Relaxed structures: I4/mmm La2BiO2(103) on Pm-3m KTaO3(110)

3 cells of La2BiO2(103) on 5 of KTaO3(110), with [31-1] along [1-1-2]; the film is strained by +3.2% and −4.3% in the plane and +0.8% along its normal. The learned potential PET-MAD placed the film on the substrate, for up to three pairs of terminations. DFT then relaxed up to 6 Å on each side of the interface, with the rest of the substrate held and the rest of the film rigid, and the same atoms of each slab alone.

The interface (12 Bi, 35 K, 24 La, 129 O and 35 Ta atoms), relaxed in r2SCAN+rVV10:
235
Lattice="-7.9641 5.6315 0 -3.982 -11.2629 0 0 0 44.8" pbc="T T F"
O -5.971 -7.288 6.63
O -9.953 -1.657 6.63
O -5.971 -1.657 6.63
O -1.989 -1.657 6.63
O -5.971 3.974 6.63
K -7.966 -5.711 7.397
K -3.984 -5.711 7.397
K -7.966 -0.08 7.397
K -3.984 -0.08 7.397
K -7.966 5.551 7.397
O -3.982 -8.682 7.985
O -7.964 -3.05 7.985
O -3.982 -3.05 7.985
O -7.964 2.581 7.985
O -3.982 2.581 7.985
Ta -5.981 -8.36 8.066
Ta -9.963 -2.729 8.066
Ta -5.981 -2.729 8.066
Ta -1.999 -2.729 8.066
Ta -5.981 2.902 8.066
O -9.954 -4.496 9.18
O -5.972 -4.496 9.18
O -1.99 -4.496 9.18
O -5.972 1.135 9.18
O -1.99 1.135 9.18
O -5.977 -7.172 9.468
O -9.959 -1.54 9.468
O -5.977 -1.54 9.468
O -1.994 -1.54 9.468
O -5.977 4.091 9.468
K -3.984 -8.445 10.808
Ta -9.956 -5.583 10.754
O -7.964 -5.64 10.791
Ta -5.974 -5.583 10.754
O -3.982 -5.64 10.791
Ta -1.992 -5.583 10.754
K -7.966 -2.813 10.808
K -3.984 -2.813 10.808
O -7.964 -0.009 10.791
Ta -5.974 0.048 10.754
O -3.982 -0.009 10.791
Ta -1.992 0.048 10.754
K -7.966 2.818 10.808
K -3.983 2.818 10.808
O -7.964 5.622 10.791
O -5.973 -7.039 12.169
O -9.955 -4.224 12.169
O -5.973 -4.224 12.169
O -1.991 -4.224 12.169
O -9.955 -1.408 12.169
O -5.973 -1.408 12.169
O -1.991 -1.408 12.169
O -5.973 1.408 12.169
O -1.991 1.408 12.169
O -5.973 4.224 12.169
Ta -5.973 -8.447 13.577
O -3.982 -8.447 13.577
K -7.964 -5.631 13.577
K -3.982 -5.631 13.577
Ta -9.955 -2.816 13.577
O -7.964 -2.816 13.577
Ta -5.973 -2.816 13.577
O -3.982 -2.816 13.577
Ta -1.991 -2.816 13.577
K -7.964 0 13.577
K -3.982 0 13.577
K 0 0 13.577
O -7.964 2.816 13.577
Ta -5.973 2.816 13.577
O -3.982 2.816 13.577
O -5.973 -7.039 14.984
O -9.955 -4.224 14.984
O -5.973 -4.224 14.984
O -1.991 -4.224 14.984
O -9.955 -1.408 14.984
O -5.973 -1.408 14.984
O -1.991 -1.408 14.984
O -5.973 1.408 14.984
O -1.991 1.408 14.984
O -5.973 4.224 14.984
K -3.982 -8.447 16.392
Ta -9.955 -5.631 16.392
O -7.964 -5.631 16.392
Ta -5.973 -5.631 16.392
O -3.982 -5.631 16.392
Ta -1.991 -5.631 16.392
K -7.964 -2.816 16.392
K -3.982 -2.816 16.392
O -7.964 0 16.392
Ta -5.973 0 16.392
O -3.982 0 16.392
Ta -1.991 0 16.392
O 0 0 16.392
K -7.964 2.816 16.392
K -3.982 2.816 16.392
O -5.973 -7.039 17.8
O -9.955 -4.224 17.8
O -5.973 -4.224 17.8
O -1.991 -4.224 17.8
O -9.955 -1.408 17.8
O -5.973 -1.408 17.8
O -1.991 -1.408 17.8
O -5.973 1.408 17.8
O -1.991 1.408 17.8
O -5.973 4.224 17.8
Ta -5.973 -8.447 19.208
O -3.982 -8.447 19.208
K -7.964 -5.631 19.208
K -3.982 -5.631 19.208
Ta -9.955 -2.816 19.208
O -7.964 -2.816 19.208
Ta -5.973 -2.816 19.208
O -3.982 -2.816 19.208
Ta -1.991 -2.816 19.208
K -7.964 0 19.208
K -3.982 0 19.208
K 0 0 19.208
O -7.964 2.816 19.208
Ta -5.973 2.816 19.208
O -3.982 2.816 19.208
O -5.976 -7.033 20.643
O -9.95 -4.255 20.61
O -5.977 -1.414 20.64
O -1.999 -1.399 20.594
O -5.975 -9.846 20.665
O -5.979 -4.193 20.653
O -1.986 -4.237 20.656
O -9.953 -1.451 20.662
O -5.983 1.408 20.679
O -5.971 4.181 20.665
K -7.932 -8.45 21.939
K -3.964 -8.457 22.007
O -7.96 -5.665 22.03
Ta -9.938 -5.601 21.981
Ta -5.958 -5.552 22.016
O -3.993 -5.64 22.037
Ta -1.982 -0.054 22.032
Ta -5.958 -0.028 21.978
O -4.001 0 22.048
K -8.024 2.789 21.972
O -7.953 5.602 22.038
K -7.978 -2.813 22.067
K -3.966 -2.846 22.051
Ta -9.95 -0.019 22.072
O -7.956 -0.028 22.08
O -2.029 -1.527 23.323
O -9.91 -4.232 23.402
O -5.949 -1.482 23.439
O -9.905 -6.955 23.547
O -5.901 -7.016 23.482
O -6.015 -4.28 23.521
O -2.032 -4.319 23.514
O -9.976 -1.434 23.529
O -5.979 1.208 23.612
O -1.973 1.216 23.581
Ta -6.008 2.785 24.638
Ta -6.026 -8.425 24.676
O -3.971 2.749 24.67
O -7.938 2.803 24.661
K -3.996 -5.692 24.813
K -7.907 -5.62 24.823
K -7.952 5.548 24.801
O -3.976 -8.716 24.887
Ta -9.982 -2.954 24.9
Ta -2.006 -2.786 24.892
Ta -5.973 -2.649 24.903
K -8.105 -0.042 24.87
O -4.011 -2.922 24.951
O -7.96 -2.828 24.981
K -3.991 -0.015 25.034
O -2.003 -1.252 25.956
O -9.782 -4.34 26.2
O -6.154 -1.343 26.242
O -5.842 -7.83 26.4
O -1.624 -3.881 26.509
O -5.919 2.843 26.516
O -10.209 -1.676 26.558
O -11.906 -5.591 27.462
La -4.025 -8.989 27.676
Bi -5.938 -5.04 27.711
La -8.314 -2.696 27.928
La -9.828 -6.318 28.033
La -2.591 -5.319 27.962
La -1.461 -1.475 28.143
La -6.699 1.094 28.12
Bi -4.653 -2.38 28.478
O -8.469 -0.406 28.628
Bi -3.184 1.52 28.622
O -10.012 -4.028 28.883
O -7.386 3.185 28.879
O -9.432 -6.549 30.354
O -8.084 -2.782 30.36
O -6.686 0.917 30.405
Bi -2.668 -3.427 30.968
Bi -3.765 -6.554 31.054
Bi -1.226 0.749 31.077
La -7.312 -7.39 31.218
La -9.67 -4.323 31.188
La -8.262 -0.648 31.195
La -6.06 -3.663 31.26
La -4.64 0.088 31.289
La -6.958 3.128 31.251
O -7.592 -5.21 32.009
O -6.216 -1.458 32.042
O -4.881 2.34 32.022
O -6.853 -7.617 33.553
O -5.525 -3.862 33.553
O -4.198 -0.108 33.553
La -4.748 -8.429 34.282
La -3.42 -4.674 34.282
La -2.093 -0.92 34.282
Bi -10.532 -6.014 34.404
La -7.075 -5.42 34.386
Bi -9.204 -2.259 34.404
La -5.747 -1.666 34.386
Bi -7.877 1.495 34.404
La -4.42 2.088 34.386
O -4.943 -6.241 35.129
O -3.616 -2.487 35.129
O -2.288 1.267 35.129
O -4.357 -8.591 36.653
O -3.029 -4.837 36.653
O -1.702 -1.082 36.653
La -4.564 -6.404 37.413
La -3.237 -2.65 37.413
La -1.909 1.105 37.413
Bi -8.052 -7.118 37.509
La -10.246 -3.732 37.492
Bi -6.724 -3.364 37.509
La -8.919 0.023 37.492
Bi -5.397 0.39 37.509
La -7.592 3.777 37.492
O -11.763 -5.298 38.201
O -10.435 -1.543 38.201
O -9.108 2.211 38.201

The strained slab of I4/mmm La2BiO2(103) alone (12 Bi, 24 La and 24 O atoms), relaxed in r2SCAN+rVV10:
60
Lattice="-7.9641 5.6315 0 -3.982 -11.2629 0 0 0 24" pbc="T T F"
O -9.154 1.875 6.542
O -10.607 -1.915 6.589
O -7.89 5.577 6.59
Bi -6.222 -5.351 7.22
La -2.766 -5.324 7.212
Bi -5.026 -2.381 7.24
La -4.141 -9.133 7.293
La -1.458 -1.615 7.304
La -9.776 -6.422 7.422
La -8.512 -2.675 7.422
La -7.095 1.073 7.399
Bi -3.527 1.696 7.495
O -8.642 -0.469 8.095
O -10.053 -4.251 8.177
O -7.339 3.265 8.157
O -9.423 -6.599 9.703
O -8.174 -2.817 9.728
O -6.75 0.913 9.685
Bi -2.564 -3.406 10.327
La -7.28 -7.415 10.436
Bi -3.753 -6.443 10.376
Bi -1.175 0.666 10.392
La -6.014 -3.658 10.455
La -8.285 -0.638 10.536
La -4.628 0.087 10.45
La -6.961 3.086 10.543
La -9.645 -4.412 10.56
O -7.549 -5.227 11.276
O -6.178 -1.457 11.262
O -4.854 2.295 11.263
O -6.84 -7.626 12.787
O -5.513 -3.872 12.787
O -4.186 -0.117 12.787
La -4.735 -8.438 13.515
La -3.408 -4.684 13.515
La -2.081 -0.93 13.515
Bi -10.52 -6.023 13.637
La -7.062 -5.43 13.619
Bi -9.192 -2.269 13.637
La -5.735 -1.675 13.619
Bi -7.865 1.485 13.637
La -4.408 2.079 13.619
O -4.931 -6.251 14.362
O -3.603 -2.496 14.362
O -2.276 1.258 14.362
O -4.345 -8.6 15.886
O -3.017 -4.846 15.886
O -1.69 -1.092 15.886
La -4.552 -6.413 16.646
La -3.224 -2.659 16.646
La -1.897 1.095 16.646
Bi -8.039 -7.128 16.742
La -10.234 -3.741 16.725
Bi -6.712 -3.373 16.742
La -8.906 0.013 16.725
Bi -5.385 0.381 16.742
La -7.579 3.767 16.725
O -11.75 -5.307 17.434
O -10.423 -1.553 17.434
O -9.096 2.202 17.434
